Relaxed surfaces of HfIn3Mg2 (P4/mmm)

Miller indices refer to the conventional cell with roughly a = 3.1 Å, c = 12.9 Å. A slab's termination, or an adsorbate's site, needn't be the most stable one. Unless it was free, the lattice is the bulk crystal's, which may come from another functional.

A (001) slab with H added as an adsorbate (1 H, 4 Hf, 12 In and 8 Mg atoms), relaxed in RPBE with the first 16 atoms held:
25
Lattice="6.4254 0 0 0 6.4254 0 0 0 26.3434" pbc="T T F"
In 1.606 1.606 6.33
In 4.819 1.606 6.33
In 1.606 4.819 6.33
In 4.819 4.819 6.33
Mg 0 0 8.628
Mg 3.213 0 8.628
Mg 0 3.213 8.628
Mg 3.213 3.213 8.628
In 1.606 1.606 10.878
In 4.819 1.606 10.878
In 1.606 4.819 10.878
In 4.819 4.819 10.878
Hf 0 0 13.104
Hf 3.213 0 13.104
Hf 0 3.213 13.104
Hf 3.213 3.213 13.104
In 1.599 1.584 15.284
In 4.826 1.584 15.284
In 1.599 4.841 15.284
In 4.826 4.841 15.284
Mg 0 3.213 17.377
Mg 3.213 3.213 17.515
Mg 1.67 0 17.979
Mg 4.756 0 17.979
H 0 0 18.861

A (001) slab with H added as an adsorbate (1 H, 4 Hf, 12 In and 8 Mg atoms), relaxed in RPBE with the first 16 atoms held:
25
Lattice="6.4254 0 0 0 6.4254 0 0 0 26.3434" pbc="T T F"
In 1.606 1.606 6.33
In 4.819 1.606 6.33
In 1.606 4.819 6.33
In 4.819 4.819 6.33
Mg 0 0 8.628
Mg 3.213 0 8.628
Mg 0 3.213 8.628
Mg 3.213 3.213 8.628
In 1.606 1.606 10.878
In 4.819 1.606 10.878
In 1.606 4.819 10.878
In 4.819 4.819 10.878
Hf 0 0 13.104
Hf 3.213 0 13.104
Hf 0 3.213 13.104
Hf 3.213 3.213 13.104
In 4.796 4.796 15.207
In 1.609 1.609 15.279
In 4.822 1.538 15.357
In 1.538 4.822 15.357
Mg 3.248 3.248 17.549
Mg 2.342 0.038 17.832
Mg 0.038 2.342 17.832
Mg 5.528 5.528 17.977
H 0.398 0.398 18.601

A (001) slab with H added as an adsorbate (1 H, 4 Hf, 12 In and 8 Mg atoms), relaxed in RPBE with the first 16 atoms held:
25
Lattice="6.4254 0 0 0 6.4254 0 0 0 26.3434" pbc="T T F"
In 1.606 1.606 6.33
In 4.819 1.606 6.33
In 1.606 4.819 6.33
In 4.819 4.819 6.33
Mg 0 0 8.628
Mg 3.213 0 8.628
Mg 0 3.213 8.628
Mg 3.213 3.213 8.628
In 1.606 1.606 10.878
In 4.819 1.606 10.878
In 1.606 4.819 10.878
In 4.819 4.819 10.878
Hf 0 0 13.104
Hf 3.213 0 13.104
Hf 0 3.213 13.104
Hf 3.213 3.213 13.104
In 1.605 1.605 15.275
In 4.821 1.605 15.275
In 1.605 4.821 15.275
In 4.821 4.821 15.275
Mg 0 0 17.474
Mg 3.213 0 17.467
Mg 0 3.213 17.467
Mg 3.213 3.213 17.477
H 0 0 19.235

A (001) slab with O added as an adsorbate (4 Hf, 12 In, 8 Mg and 1 O atoms), relaxed in RPBE with the first 16 atoms held:
25
Lattice="6.4254 0 0 0 6.4254 0 0 0 26.3434" pbc="T T F"
In 1.606 1.606 6.33
In 4.819 1.606 6.33
In 1.606 4.819 6.33
In 4.819 4.819 6.33
Mg 0 0 8.628
Mg 3.213 0 8.628
Mg 0 3.213 8.628
Mg 3.213 3.213 8.628
In 1.606 1.606 10.878
In 4.819 1.606 10.878
In 1.606 4.819 10.878
In 4.819 4.819 10.878
Hf 0 0 13.104
Hf 3.213 0 13.104
Hf 0 3.213 13.104
Hf 3.213 3.213 13.104
In 4.825 4.825 15.233
In 1.584 1.584 15.311
In 4.803 1.563 15.304
In 1.563 4.803 15.304
Mg 3.18 3.18 17.445
Mg 6.255 1.991 17.94
Mg 1.991 6.255 17.94
Mg 5.38 5.38 18.167
O 0.26 0.26 18.701

A (001) slab (4 Hf, 12 In and 8 Mg atoms), relaxed in RPBE with the first 16 atoms held:
24
Lattice="6.4254 0 0 0 6.4254 0 0 0 26.3434" pbc="T T F"
In 1.606 1.606 6.33
In 4.819 1.606 6.33
In 1.606 4.819 6.33
In 4.819 4.819 6.33
Mg 0 0 8.628
Mg 3.213 0 8.628
Mg 0 3.213 8.628
Mg 3.213 3.213 8.628
In 1.606 1.606 10.878
In 4.819 1.606 10.878
In 1.606 4.819 10.878
In 4.819 4.819 10.878
Hf 0 0 13.104
Hf 3.213 0 13.104
Hf 0 3.213 13.104
Hf 3.213 3.213 13.104
In 1.609 1.609 15.224
In 4.814 4.814 15.226
In 4.822 1.598 15.334
In 1.598 4.822 15.334
Mg 2.856 0.305 17.707
Mg 0.305 2.856 17.707
Mg 3.499 3.499 17.669
Mg 6.058 6.058 17.746

A (001) slab with O added as an adsorbate (4 Hf, 12 In, 8 Mg and 1 O atoms), relaxed in RPBE with the first 16 atoms held:
25
Lattice="6.4254 0 0 0 6.4254 0 0 0 26.3434" pbc="T T F"
In 1.606 1.606 6.33
In 4.819 1.606 6.33
In 1.606 4.819 6.33
In 4.819 4.819 6.33
Mg 0 0 8.628
Mg 3.213 0 8.628
Mg 0 3.213 8.628
Mg 3.213 3.213 8.628
In 1.606 1.606 10.878
In 4.819 1.606 10.878
In 1.606 4.819 10.878
In 4.819 4.819 10.878
Hf 0 0 13.104
Hf 3.213 0 13.104
Hf 0 3.213 13.104
Hf 3.213 3.213 13.104
In 1.601 1.582 15.303
In 4.825 1.582 15.303
In 1.644 4.809 15.28
In 4.781 4.809 15.28
Mg 0 3.25 17.454
Mg 3.213 2.337 17.815
Mg 1.6 6.153 18.037
Mg 4.826 6.153 18.037
O 3.213 0.58 18.664

A (001) slab with O added as an adsorbate (4 Hf, 12 In, 8 Mg and 1 O atoms), relaxed in RPBE with the first 16 atoms held:
25
Lattice="6.4254 0 0 0 6.4254 0 0 0 26.3434" pbc="T T F"
In 1.606 1.606 6.33
In 4.819 1.606 6.33
In 1.606 4.819 6.33
In 4.819 4.819 6.33
Mg 0 0 8.628
Mg 3.213 0 8.628
Mg 0 3.213 8.628
Mg 3.213 3.213 8.628
In 1.606 1.606 10.878
In 4.819 1.606 10.878
In 1.606 4.819 10.878
In 4.819 4.819 10.878
Hf 0 0 13.104
Hf 3.213 0 13.104
Hf 0 3.213 13.104
Hf 3.213 3.213 13.104
In 1.607 1.633 15.237
In 4.819 4.806 15.169
In 4.819 1.531 15.356
In 1.606 4.809 15.372
Mg 6.377 3.041 17.653
Mg 3.266 3.05 17.651
Mg 1.614 0.137 17.932
Mg 4.828 5.895 18.164
O 4.824 3.964 18.379

A (001) slab (4 Hf, 12 In and 8 Mg atoms), relaxed in RPBE with the first 16 atoms held:
24
Lattice="6.4254 0 0 0 6.4254 0 0 0 26.3434" pbc="T T F"
In 1.606 1.606 6.33
In 4.819 1.606 6.33
In 1.606 4.819 6.33
In 4.819 4.819 6.33
Mg 0 0 8.628
Mg 3.213 0 8.628
Mg 0 3.213 8.628
Mg 3.213 3.213 8.628
In 1.606 1.606 10.878
In 4.819 1.606 10.878
In 1.606 4.819 10.878
In 4.819 4.819 10.878
Hf 0 0 13.104
Hf 3.213 0 13.104
Hf 0 3.213 13.104
Hf 3.213 3.213 13.104
In 1.607 1.6 15.285
In 4.819 1.6 15.285
In 1.605 4.829 15.279
In 4.82 4.829 15.279
Mg 0 3.211 17.529
Mg 3.213 3.224 17.523
Mg 1.599 0.007 18.044
Mg 4.826 0.007 18.044
